Relaxed crystal structures

K2WO4 (Fd-3m), relaxed in r2SCAN:
{"group": "Fd-3m", "origin": 2, "cell": {"a": 9.947}, "sites": [["K", "16d", 0.5, 0.5, 0.5], ["W", "8a", 0.125, 0.125, 0.125], ["O", "32e", 0.2286, 0.2286, 0.2286]]}
